Relaxed structures: LaW on amorphous ZrO2

The learned potential PET-MAD made the oxide and the electrode by melting and quenching. DFT then relaxed the atoms toward forces of 0.1 eV/Å.

A periodic stack of oxide and electrode (La23O84W23Zr42), relaxed in r2SCAN:
172
Lattice="10.5 0 0 0 10.5 0 0 0 25.5977" pbc="T T T"
O 9.045 0.666 0.036
Zr 3.66 2.408 0.135
O 3.163 7.304 0.218
Zr 4.024 9.28 0.209
Zr 10.253 9.306 0.217
Zr 1.435 5.987 0.495
O 8.445 8.099 0.584
Zr 10.389 2.304 1.02
O 3.649 0.546 1.244
O 0.899 4.145 1.219
O 0.682 0.356 1.307
Zr 7.204 1.122 1.261
O 5.668 2.837 1.312
O 0.561 7.76 1.354
O 5.424 8.286 1.486
O 8.435 2.893 1.58
Zr 7.012 4.493 1.808
O 5.145 5.655 1.801
O 3.108 2.91 2.053
O 7.858 9.996 2.231
O 2.496 6.034 2.371
Zr 7.33 8.155 2.364
O 2.971 8.859 2.384
O 8.065 6.094 2.621
Zr 2.184 0.315 2.685
Zr 4.259 7.183 2.896
O 0.584 2.305 3.09
O 6.35 1.249 3.205
Zr 1.763 4.13 3.176
Zr 4.804 2.646 3.308
Zr 1.322 7.617 3.365
O 0.348 5.736 3.468
O 6.306 4.066 3.694
O 0.958 9.643 3.873
O 5.894 7.511 3.997
O 3.414 1.167 4.073
O 3.577 4.159 4.229
O 9.043 0.808 4.271
O 8.42 8.19 4.259
Zr 9.138 6.146 4.391
O 2.949 7.388 4.649
O 8.839 4.154 4.652
Zr 10.024 2.477 5.009
Zr 7.192 0.816 5.078
O 1.182 3.724 5.158
O 0.221 7.58 5.265
Zr 9.978 9.631 5.359
O 5.714 9.849 5.354
O 5.581 2.173 5.479
Zr 6.882 4.061 5.69
Zr 6.847 8.131 5.782
Zr 4.128 0.504 5.874
O 7.596 6.092 5.945
O 0.211 0.959 6.21
Zr 2.974 4.092 6.17
O 8.065 2.342 6.254
O 8.138 9.751 6.338
O 5.035 4.598 6.537
Zr 2.034 7.79 6.533
O 3.037 9.58 6.746
O 3.08 2.14 6.781
O 2.331 5.779 7.102
O 6.492 7.955 7.746
La 1.563 0.67 7.99
La 5.061 2.593 8.282
La 4.811 6.089 8.419
La 8.266 6.054 8.595
La 8.707 2.382 8.715
La 4.689 9.181 9.073
La 8.387 9.273 9.141
La 1.34 5.24 9.316
W 6.589 1.56 10.556
W 6.277 4.365 10.708
La 1.507 8.353 10.736
La 0.961 1.802 11.165
W 3.926 3.446 11.167
W 4.049 6.167 11.372
W 9.391 6.689 11.376
W 6.679 7 11.367
W 4.074 0.742 11.465
W 6.554 9.712 11.906
W 1.748 4.98 12.186
W 8.636 1.026 12.538
La 8.777 4.05 12.525
W 4.416 8.526 12.494
W 9.015 8.965 12.475
W 5.943 2.13 12.864
W 2.986 2.533 13.484
W 0.078 6.792 13.542
W 2.727 6.97 13.681
La 1.644 10.089 13.754
La 5.162 5.073 13.916
W 4.561 0.054 14.183
W 7.015 0.074 14.397
W 0.047 2.343 14.541
La 7.444 7.403 14.518
W 1.838 4.622 14.631
W 5.042 2.36 15.184
W 7.928 2.357 15.157
La 9.629 10.152 15.569
W 10.153 4.435 15.877
La 0.577 7.468 16.271
La 4.176 8.061 16.317
La 2.282 1.379 16.943
La 7.338 4.691 17.052
La 5.947 0.683 17.395
La 3.406 4.536 17.431
La 9.36 1.959 18.286
O 3.901 6.751 18.384
Zr 0.027 5.255 18.636
O 5.51 4.452 18.67
O 0.613 7.346 18.819
La 8.17 8.049 18.786
O 3.278 2.713 18.989
O 6.677 9.714 18.999
O 8.497 5.614 19.169
O 1.002 1.144 19.318
O 7.198 2.079 19.357
O 1.94 5.019 19.47
O 2.493 9.156 19.494
Zr 0.449 9.654 19.512
Zr 5.586 6.289 19.697
O 4.901 0.883 19.87
O 10.219 3.599 19.887
Zr 2.527 7.012 19.882
Zr 5.215 2.966 20.093
O 9.069 10.228 20.337
Zr 1.806 2.905 20.387
Zr 6.942 0.35 20.667
O 4.519 7.834 20.705
Zr 3.659 10.088 20.838
Zr 8.613 4.717 21.012
O 6.476 4.576 21.08
O 3.738 3.749 21.333
O 0.374 8.466 21.373
O 2.538 1.174 21.591
O 10.064 5.778 21.822
O 6.107 2.151 21.897
O 2.559 6.488 21.877
O 5.387 10.004 22.074
O 9.086 3.04 22.221
Zr 8.976 9.07 22.18
Zr 5.769 7.978 22.39
O 1.427 3.64 22.477
O 2.734 9.259 22.507
O 7.724 0.21 22.783
Zr 3.082 4.77 22.964
Zr 1.375 7.86 23.022
O 10.451 0.247 23.111
Zr 6.39 3.927 23.113
O 7.643 7.816 23.156
O 8.105 5.064 23.271
O 5.08 5.585 23.32
Zr 1.946 0.549 23.503
Zr 10.321 4.571 23.464
Zr 5.754 0.94 23.646
Zr 8.994 1.612 23.638
O 4.71 2.874 23.98
O 1.496 5.926 23.979
O 9.999 8.169 24.019
O 3.878 0.412 24.325
O 7.179 2.376 24.346
O 5.113 8.062 24.392
O 9.99 3.01 24.732
Zr 8.335 6.727 24.712
O 1.664 9.336 24.794
O 1.855 1.962 25.018
O 3.324 4.683 25.211
O 9.94 5.694 25.228
Zr 4.803 6.179 25.394
O 6.053 0.148 25.529
O 6.856 5.527 25.557

A periodic stack of oxide and electrode (La23O84W23Zr42), relaxed in r2SCAN:
172
Lattice="10.5 0 0 0 10.5 0 0 0 25.3706" pbc="T T T"
Zr 7.089 5.697 0.062
Zr 7.208 1.069 0.221
Zr 2.008 3.684 0.24
O 2.629 1.622 0.496
Zr 9.449 3.437 0.941
Zr 9.431 9.078 0.933
O 3.361 6.93 1.073
O 5.249 1.524 1.204
O 0.46 4.927 1.218
O 0.441 7.424 1.412
O 5.698 5.212 1.6
Zr 2.279 8.702 1.613
O 8.398 5.254 1.713
O 7.531 2.812 1.78
O 8.63 0.277 1.856
O 0.631 9.935 1.866
O 2.998 3.746 2.112
Zr 3.61 1.744 2.381
O 3.523 10.08 2.383
O 0.028 2.607 2.474
O 8.636 7.979 2.558
Zr 3.901 5.841 2.735
Zr 9.902 6.287 2.79
Zr 6.919 1.141 3.06
Zr 6.937 4.431 3.052
Zr 10.425 0.729 3.277
O 6.273 9.698 3.344
O 2.769 7.865 3.534
O 1.928 1.544 3.641
O 5.277 7.185 3.672
O 2.096 5.426 3.803
O 4.862 1.389 4.001
Zr 1.23 3.553 4.077
O 5.03 4.594 4.104
O 9.939 4.657 4.073
Zr 4.407 9.178 4.13
Zr 7.363 8.196 4.219
O 8.664 0.988 4.265
O 7.66 5.963 4.335
O 7.03 2.963 4.453
O 10.329 7.191 4.585
O 0.596 10.259 4.981
Zr 1.772 6.903 5.284
O 2.985 3.096 5.44
Zr 5.101 2.836 5.464
O 0.314 2.432 5.553
Zr 5.604 6.209 5.632
O 8.307 9.126 5.629
O 3.335 10.002 5.566
Zr 2.136 1.143 5.849
Zr 9.238 5.681 5.883
O 5.56 8.396 5.863
Zr 8.32 1.999 5.978
O 3.58 6.491 6.157
O 0.872 5.392 6.517
Zr 10.166 9.395 6.522
O 6.426 1.788 6.687
O 5.465 4.426 6.748
O 8.678 3.909 6.751
O 1.425 8.204 6.839
O 9.395 7.358 7.1
O 9.157 0.659 7.273
La 3.696 8.636 7.631
La 3.211 4.569 7.711
La 7.297 8.05 7.824
La 0.095 2.816 8.08
La 6.956 4.556 8.626
La 0.497 6.79 8.735
La 5.62 1.017 8.79
La 2.09 0.807 9.436
La 8.641 0.043 9.662
W 4.813 6.012 10.427
W 2.544 3.894 10.861
W 8.263 7.038 10.989
W 2.778 7.397 10.964
W 4.975 3.074 11.155
W 6.054 8.378 11.175
W 4.265 10.228 11.223
La 8.414 3.682 11.441
W 0.197 8.372 11.472
W 0.776 5.635 11.594
W 6.332 0.953 11.968
La 0.229 1.21 11.975
W 6.311 5.577 12.458
W 8.179 9.286 12.516
W 3.336 1.868 12.838
W 3.568 4.909 12.888
W 4.258 7.656 12.943
W 2.387 9.538 12.926
W 9.351 6.4 13.16
W 1.746 6.812 13.674
W 5.482 3.217 13.754
W 10.471 8.863 13.921
La 0.683 3.692 14.037
W 7.216 7.467 14.017
La 8.15 1.505 14.271
W 7.636 4.776 14.542
La 5.307 10.111 14.479
W 1.613 0.714 14.615
La 4.952 6.149 15.662
La 10.246 6.05 16.239
La 8.646 9.424 16.207
La 2.852 4.005 16.35
La 2.22 8.724 16.416
La 3.821 1.196 16.824
La 7.056 2.743 16.962
La 0.283 1.428 17.854
O 0.956 4.98 18.095
O 4.295 9.63 18.102
La 7.446 6.28 18.317
O 8.065 8.783 18.449
O 3.765 4.878 18.643
O 6.193 3.628 18.943
Zr 6.238 9.617 18.932
O 8.876 3.492 18.97
Zr 2.459 6.332 18.985
O 1.54 8.275 18.986
Zr 10.036 8.625 19.143
O 6.091 7.621 19.507
O 9.818 0.159 19.603
Zr 4.305 3.192 19.598
O 9.443 6.536 19.687
Zr 0.097 4.315 19.78
Zr 3.078 9.567 19.822
O 7.023 0.622 20.132
O 1.001 2.582 20.091
O 3.542 1.205 20.221
O 3.578 7.462 20.259
Zr 7.536 3.506 20.537
O 1.478 5.572 20.693
O 5.004 9.533 20.733
O 7.082 5.443 20.796
O 5.707 2.692 21.319
Zr 8.851 0.301 21.379
Zr 5.302 7.369 21.395
O 9.629 8.681 21.431
O 1.821 9.995 21.42
O 3.35 3.612 21.52
O 9.368 4.435 21.566
Zr 8.816 6.503 21.619
Zr 2.014 1.675 21.691
Zr 5.588 0.675 21.855
O 8.264 2.179 21.947
O 7.223 7.404 22.42
O 0.023 1.085 22.477
Zr 2.331 5.194 22.494
O 7.184 10.125 22.492
O 4.385 5.825 22.663
Zr 0.835 8.637 22.699
O 2.413 7.455 22.813
O 3.616 0.975 22.92
O 10.468 6.619 22.855
O 1.261 3.411 22.976
Zr 5.081 3.634 23.136
O 4.951 8.546 23.067
Zr 9.76 2.99 23.24
O 5.781 1.719 23.873
O 6.624 4.515 23.948
Zr 6.945 8.676 24.057
O 3.624 3.729 24.359
Zr 3.819 7.383 24.381
O 1.923 5.63 24.532
O 9.221 4.791 24.552
O 0.309 8.603 24.603
O 8.718 2.22 24.797
O 8.376 9.94 24.81
Zr 4.146 0.612 24.877
Zr 0.013 6.356 24.929
O 5.784 7.123 24.995
O 3.116 9.209 25.109
O 8.44 7.337 25.161
O 5.835 9.953 25.203

A periodic stack of oxide and electrode (La23O84W23Zr42), relaxed in r2SCAN:
172
Lattice="10.5 0 0 0 10.5 0 0 0 25.3725" pbc="T T T"
Zr 3.495 4.072 0.019
Zr 7.114 9.737 0.028
Zr 7.388 2.437 0.076
O 8.991 3.84 0.241
O 1.425 8.081 0.517
O 0.242 1.173 0.672
O 9.227 9.096 0.748
O 2.647 5.683 0.901
O 8.066 0.793 1.032
O 2.529 10.437 1.016
O 5.48 0.306 1.135
O 7.469 5.998 1.108
O 10.166 6.088 1.33
Zr 5.43 6.991 1.327
O 0.854 3.595 1.552
O 4.103 8.426 1.774
O 6.802 8.528 1.83
O 6.993 3.348 1.891
Zr 2.004 1.843 1.974
Zr 8.878 7.501 1.987
O 3.607 3.557 2.103
Zr 9.068 4.342 2.246
Zr 9.631 0.155 2.304
Zr 1.835 8.853 2.363
Zr 1.954 4.945 2.815
Zr 5.427 2.671 3.006
Zr 4.997 9.905 2.952
O 1.099 0.299 3.143
O 9.392 2.513 3.125
O 5.418 6.292 3.113
O 10.242 8.567 3.117
O 3.751 1.127 3.169
O 1.977 6.936 3.18
O 8.276 6.095 3.531
O 6.26 0.993 3.74
O 0.064 4.835 3.844
O 1.79 2.681 3.985
O 3.233 9.238 4.134
O 8.818 10.433 4.197
O 5.783 3.698 4.574
O 5.98 9.092 4.621
O 2.855 5.103 4.748
Zr 6.457 7.062 4.687
Zr 2.332 0.591 4.837
Zr 10.416 2.847 4.894
Zr 2.732 7.104 5.104
Zr 9.504 6.133 5.266
Zr 7.259 0.1 5.427
O 8.472 7.976 5.416
O 0.326 0.979 5.647
Zr 10.134 9.404 5.591
O 4.682 7.098 5.736
O 0.667 7.254 5.721
O 9.001 4.085 5.86
O 7.148 5.914 6.188
O 3.387 1.62 6.28
Zr 3.094 3.73 6.29
Zr 6.887 3.832 6.28
O 1.905 9.682 6.362
O 7.265 1.82 6.531
O 1.072 3.47 6.544
La 4.341 9.37 6.783
O 5.005 3.919 7.107
O 9.976 9.16 7.704
La 8.146 7.532 7.97
La 1.639 1.217 8.073
La 4.915 6.203 8.15
La 1.395 7.739 8.199
La 10.022 4.311 8.277
La 8.805 0.766 8.443
La 5.426 1.982 8.723
W 6.477 9.45 9.146
W 2.632 4.234 9.561
W 7.037 4.571 10.052
W 4.159 9.667 10.118
W 3.308 7.043 10.72
W 1.736 0.013 10.777
W 0.683 2.826 10.79
W 1.128 5.735 10.834
La 9.599 8.578 10.758
W 3.346 2.123 11.079
W 4.638 4.736 11.135
W 8.359 2.769 11.187
W 9.104 5.388 11.184
W 6.997 0.189 11.484
La 6.229 7.593 11.664
W 5.88 2.444 11.885
W 9.993 0.874 12.181
W 4.377 0.189 12.476
La 1.936 8.55 12.939
W 10.101 3.797 13.01
W 1.842 1.679 13.111
La 2.562 4.884 13.412
W 8.622 9.584 13.399
La 6.854 4.912 13.554
La 9.345 6.886 14.127
La 7.744 1.644 14.531
W 2.881 0.123 14.903
La 4.319 2.573 14.872
La 5.553 9.036 14.939
W 0.234 10.425 14.867
W 0.339 2.381 15.038
La 9.988 4.847 16.639
La 8.608 9.03 16.615
La 1.916 8.335 16.821
W 9.746 1.81 17.375
La 2.175 1.765 17.596
La 5.827 6.018 17.717
O 1.125 6.285 18.127
O 3.656 4.38 18.467
O 3.866 7.582 18.529
O 2.103 9.966 18.648
La 7.442 1.551 18.833
O 9.681 8.48 18.882
O 4.553 1.397 18.97
O 6.436 4.094 19.005
Zr 4.184 9.765 19
Zr 2.79 6.043 19.35
Zr 0.112 10.455 19.42
O 9.232 5.1 19.49
O 6.96 6.7 19.612
Zr 10.358 6.773 19.741
Zr 10.229 3.192 19.841
Zr 4.626 3.256 19.814
Zr 7.664 8.63 20.121
O 5.745 9.274 20.228
O 1.098 1.673 20.267
O 8.751 0.045 20.482
O 1.158 4.772 20.543
O 1.653 7.417 20.548
Zr 7.45 4.93 20.629
O 8.502 2.915 20.869
O 3.761 5.427 21.055
O 3.496 9.997 21.075
O 9.075 7.376 21.243
O 3.32 2.753 21.287
O 5.822 3.925 21.438
O 0.91 9.909 21.474
O 6.341 1.253 21.579
Zr 2.178 0.981 21.913
O 7.341 9.26 22.195
Zr 5.305 9.873 22.235
Zr 2.179 4.326 22.257
Zr 2.179 8.388 22.266
Zr 8.292 0.898 22.381
O 4.31 7.97 22.392
O 6.868 6.077 22.475
Zr 4.827 6.091 22.77
O 1.189 2.525 22.869
Zr 5.479 2.624 22.976
O 4.156 1.044 23.066
Zr 8.919 8.069 23.137
O 2.383 6.388 23.157
O 3.992 4.162 23.372
O 0.5 8.081 23.558
O 9.24 10.011 23.727
O 2.271 10.083 23.713
O 9.163 2.136 23.753
O 6.962 3.774 23.877
O 6.838 0.97 24.002
O 9.48 6.116 23.95
O 1.45 4.458 24.337
O 5.251 9.466 24.343
Zr 7.615 5.592 24.528
O 7.475 7.807 24.549
Zr 0.257 2.805 24.785
O 5.215 5.897 24.879
Zr 0.945 6.408 24.87
Zr 3.996 0.477 25.074
Zr 0.603 9.77 25.06
O 5.114 2.549 25.178
O 2.54 2.257 25.311

A periodic stack of oxide and electrode (La23O84W23Zr42), relaxed in r2SCAN:
172
Lattice="10.5 0 0 0 10.5 0 0 0 25.3357" pbc="T T T"
O 6.018 4.081 0
Zr 7.125 8.877 0.023
Zr 0.014 7.458 0.098
Zr 3.2 9.472 0.131
Zr 7.551 5.614 0.228
O 2.001 5.834 0.201
Zr 6.917 2.158 0.31
O 8.803 2.803 0.52
Zr 4.198 5.697 0.679
O 7.802 0.212 0.759
O 8.374 7.399 1.127
O 3.732 7.859 1.226
O 0.684 3.583 1.542
O 0.004 9.142 1.529
O 2.699 0.237 1.56
O 5.469 1.609 1.584
O 3.486 3.98 1.602
O 10.263 1.172 1.709
O 6.082 8.975 1.839
O 5.772 6.075 1.946
O 8.118 4.63 2.018
O 0.293 6.611 2.006
Zr 1.65 5.127 2.41
Zr 9.388 2.888 2.677
Zr 1.13 0.3 2.835
Zr 4.122 2.484 2.816
Zr 6.83 0.014 2.953
Zr 4.727 7.831 3.028
Zr 9.662 7.984 3.123
O 7.691 1.911 3.235
Zr 6.899 5.238 3.485
O 8.531 9.708 3.678
O 2.525 1.59 3.834
O 0.055 4.272 3.819
O 5.391 3.767 3.857
O 5.336 1.091 4.122
O 8.188 6.774 4.098
O 10.409 1.573 4.216
O 2.649 4.289 4.156
O 3.317 8.822 4.165
O 0.543 9.402 4.185
O 5.94 9.11 4.349
O 5.561 6.492 4.601
O 0.287 6.937 4.594
O 7.986 4.061 4.798
Zr 1.322 2.912 5.021
Zr 6.612 2.443 5.286
Zr 4.173 5.039 5.431
Zr 9.58 5.469 5.383
Zr 4.485 10.13 5.516
Zr 1.723 8.187 5.578
Zr 9.606 10.444 5.605
Zr 6.867 7.675 5.892
O 2.971 6.594 6.104
O 8.146 1.422 6.224
O 0.06 3.964 6.397
O 8.198 9.154 6.428
O 5.703 3.884 6.46
O 5.385 1.195 6.666
O 8.192 6.234 6.729
O 0.314 9.168 6.734
O 2.949 9.502 6.72
O 5.556 9.035 6.831
La 1.695 5.142 7.718
La 4.022 2.692 7.987
La 6.989 0.083 8.087
La 9.806 2.425 8.08
La 4.184 7.641 8.09
La 9.407 7.827 8.233
La 6.8 4.993 8.436
La 1.342 10.142 8.784
W 1.365 6.516 10.052
W 3.736 5.14 10.255
W 8.649 2.778 10.412
W 9.725 5.205 10.797
W 9.594 0.13 10.961
W 5.367 3.328 11.037
La 1.814 2.978 11.156
La 6.989 7.4 11.168
La 3.958 0.559 11.481
La 3.298 8.094 11.465
W 10.438 8.066 11.527
La 6.983 0.789 11.939
W 7.439 4.208 12.153
W 1.475 5.623 12.462
W 1.039 10.126 12.625
W 4.475 5.271 12.707
W 9.166 6.064 13.232
La 10.041 2.555 13.368
W 5.069 2.928 13.753
W 5.33 8.294 13.836
La 8.546 9.244 13.961
W 2.48 1.393 14.109
W 0.889 7.72 14.121
W 6.625 6.093 14.192
W 5.019 0.337 14.351
W 2.666 3.958 14.497
W 3.37 6.686 14.5
W 7.573 3.939 14.732
W 2.873 9.376 14.651
W 0.479 5.291 14.922
La 7.098 1.499 16.455
La 0.087 2.734 16.613
La 0.49 9.97 16.584
La 5.191 4.81 16.761
La 8.765 6.462 16.843
La 3.649 1.565 16.863
La 5.338 8.417 16.998
La 2.015 6.494 17.241
O 7.699 8.3 18.209
O 5.614 0.022 18.289
O 8.002 1.9 18.663
O 5.369 6.481 18.714
O 5.48 3.37 18.84
O 7.892 5.514 18.839
O 0.451 2.907 18.922
O 0.252 10.057 18.997
O 3.155 8.137 19.122
O 3.361 1.26 19.217
O 2.754 5.006 19.181
Zr 7.516 10.107 19.186
O 0.466 6.453 19.373
Zr 7.515 3.637 19.483
Zr 1.323 1.193 19.7
Zr 1.108 8.373 19.817
Zr 4.282 9.905 19.927
Zr 0.899 4.539 20.013
Zr 7.142 7.191 19.971
Zr 3.998 6.277 20.166
Zr 4.428 2.737 20.454
O 9.151 4.008 20.844
O 2.267 10.059 20.832
O 2.329 2.85 20.912
O 8.241 0.354 20.978
O 5.286 0.875 20.977
O 6.637 3.206 21.334
O 4.409 4.589 21.379
O 5.669 6.815 21.408
O 0.322 1.558 21.61
O 8.474 7.028 21.614
O 2.601 7.107 21.559
O 0.101 8.904 21.652
O 0.803 5.051 21.947
Zr 8.911 2.011 22.03
O 4.381 9.203 21.989
Zr 8.646 9.2 22.177
Zr 9.341 5.457 22.572
Zr 1.977 8.909 22.616
O 4.168 2.386 22.78
Zr 2.03 2.045 22.852
Zr 5.037 0.469 22.997
Zr 5.701 4.017 23.062
Zr 5.17 7.643 23.138
O 6.774 9.064 23.194
O 9.393 3.457 23.345
O 8.993 0.54 23.444
O 7.347 5.188 23.403
Zr 2.227 5.804 23.352
O 2.952 0.24 23.502
O 0.616 7.055 23.475
O 6.496 1.917 23.722
O 4.323 5.551 23.804
O 1.924 3.777 23.854
O 3.242 7.863 23.945
O 0.704 1.632 24.479
O 9.083 8.736 24.462
O 1.168 9.303 24.665
O 9.54 5.564 24.834
O 5.096 9.854 24.791
O 6.15 7.082 24.922
Zr 0.151 3.57 24.963
Zr 9.989 0.133 25.223

A periodic stack of oxide and electrode (La23O84W23Zr42), relaxed in r2SCAN:
172
Lattice="10.5 0 0 0 10.5 0 0 0 24.7937" pbc="T T T"
Zr 2.136 2.335 0.119
Zr 2.01 8.07 0.109
Zr 9.642 0.346 0.256
O 0.501 9.229 0.3
Zr 7.455 2.773 0.499
Zr 9.753 5.495 0.596
O 5.66 9.436 0.89
O 3.32 0.878 0.955
O 0.83 3.803 0.974
O 1.036 6.438 0.982
O 3.734 6.369 0.951
O 3.482 3.627 1.174
O 6.354 6.944 1.248
O 8.411 9.274 1.347
O 0.782 1.275 1.432
O 5.829 1.662 1.4
O 6.106 4.302 1.627
O 8.757 4.06 1.683
O 2.971 8.842 1.734
O 8.636 1.503 1.889
Zr 2.255 5.059 2.072
O 8.99 6.573 2.1
Zr 7.029 0.094 2.236
Zr 4.793 7.89 2.182
Zr 2.331 0.193 2.615
Zr 10.226 2.737 2.658
Zr 5 3.012 2.872
Zr 9.353 8.355 3.029
Zr 7.28 5.714 3.068
O 0.583 4.499 3.365
O 0.673 9.43 3.4
O 5.666 9.39 3.381
O 2.801 6.584 3.477
O 3.736 1.466 3.58
O 3.326 4.048 3.74
O 1.231 1.595 3.845
O 5.431 6.735 3.785
O 6.314 1.502 3.888
O 7.728 7.711 3.917
O 8.708 10.231 3.961
O 5.921 4.238 4.32
O 10.434 7.064 4.381
O 3 9.639 4.436
O 9.453 2.326 4.61
Zr 1.756 7.941 4.661
Zr 4.848 0.109 4.845
Zr 4.079 5.63 4.991
Zr 0.13 0.241 5.089
Zr 10.072 5.163 5.09
Zr 7.816 1.289 5.267
Zr 2.562 2.62 5.378
Zr 6.482 7.954 5.499
O 6.637 10.099 5.927
O 1.052 3.938 6.02
Zr 7.045 4.614 6.104
O 2.885 6.974 6.093
O 0.855 9.108 6.162
O 3.995 1.318 6.308
O 5.612 6.207 6.345
O 1.374 1.248 6.377
O 3.692 4.112 6.391
O 9.249 0.467 6.665
O 7.142 2.489 6.756
O 8.989 4.589 6.816
La 3.03 9.647 7.331
La 10.306 2.54 7.61
La 1.978 5.494 7.833
La 7.186 0.068 8.272
La 4.208 2.556 8.538
La 0.026 9.249 8.526
La 8.876 6.388 8.566
La 5.388 6.449 8.876
La 7.417 3.351 9.287
W 1.707 2.977 10.158
W 2.112 0.431 10.37
W 2.769 7.97 10.42
W 4.445 9.987 10.461
W 0.856 6.25 10.724
La 7.235 8.788 10.815
W 9.21 1.498 10.901
W 3.161 5.022 10.912
W 9.986 3.969 10.984
W 6.252 1.362 11.374
W 5.526 4.136 11.545
W 7.543 5.696 11.618
La 10.29 8.962 11.759
W 3.654 2.07 11.974
W 4.784 7.082 12.155
W 7.931 3.146 12.598
W 2.902 9.524 12.609
W 1.518 4.187 12.763
W 2.133 6.813 13.015
W 5.358 10.146 13.202
La 0.569 1.565 13.318
W 3.968 4.466 13.563
W 6.72 7.759 13.701
La 9.57 6.088 13.753
W 5.74 2.283 13.901
La 8.271 10.482 13.921
W 6.467 5.187 14.054
W 1.137 8.891 14.348
La 3.076 0.934 15.292
La 4.267 7.521 15.408
La 1.877 4.59 15.877
La 8.309 3.227 16.164
La 6.34 10.486 16.433
La 8.223 7.001 16.6
La 4.816 3.633 16.733
La 1.391 7.6 16.713
O 2.093 0.697 17.632
La 10.143 0.238 17.715
O 3.592 7.921 18.046
O 10.071 6.999 18.309
O 0.185 2.542 18.434
O 2.361 4.299 18.434
O 8.153 1.46 18.549
O 8.734 4.58 18.524
O 4.202 1.601 18.736
O 5.034 4.973 18.726
Zr 0.337 5.118 18.725
O 7.152 7.129 18.722
Zr 3.405 9.826 18.691
Zr 2.238 2.335 18.847
O 1.302 9.172 18.766
O 5.622 9.894 18.773
Zr 3.402 6.114 19.081
Zr 6.875 5.186 19.302
Zr 6.112 1.418 19.547
O 8.947 9.236 19.652
Zr 9.122 2.876 19.799
O 1.601 6.597 20.011
Zr 0.126 8.118 19.987
Zr 6.686 8.577 20.04
O 7.06 3.197 20.063
O 4.965 7.603 20.577
O 0.389 4.036 20.716
O 7.02 0.094 20.838
O 2.216 1.805 20.873
O 3.334 9.669 20.88
O 3.106 4.914 20.989
O 5.127 2.371 21.181
O 9.621 1.489 21.278
O 6.778 5.49 21.311
O 10.045 6.661 21.385
O 0.428 9.527 21.576
Zr 8.859 10.127 21.613
O 8.628 3.826 21.834
O 7.72 8.09 21.828
Zr 1.345 5.615 21.916
Zr 3.497 3.211 21.956
Zr 2.07 0.141 22.16
Zr 6.594 3.503 22.222
Zr 4.27 8.182 22.385
Zr 8.426 6.089 22.453
Zr 10.328 2.959 22.664
O 2.484 7.018 22.979
O 1.802 3.701 23.127
O 5.645 9.607 23.111
O 4.793 4.287 23.16
O 3.445 1.585 23.328
O 10.205 5.085 23.375
O 0.792 1.213 23.553
O 6.313 2.046 23.646
O 5.592 7.094 23.575
O 3.031 9.456 23.589
O 8.622 9.871 23.553
O 7.286 4.587 23.995
O 9.112 2.281 24.193
O 8.562 6.978 24.251
Zr 7.113 8.528 24.346
Zr 5.017 0.586 24.419
Zr 5.334 5.444 24.779
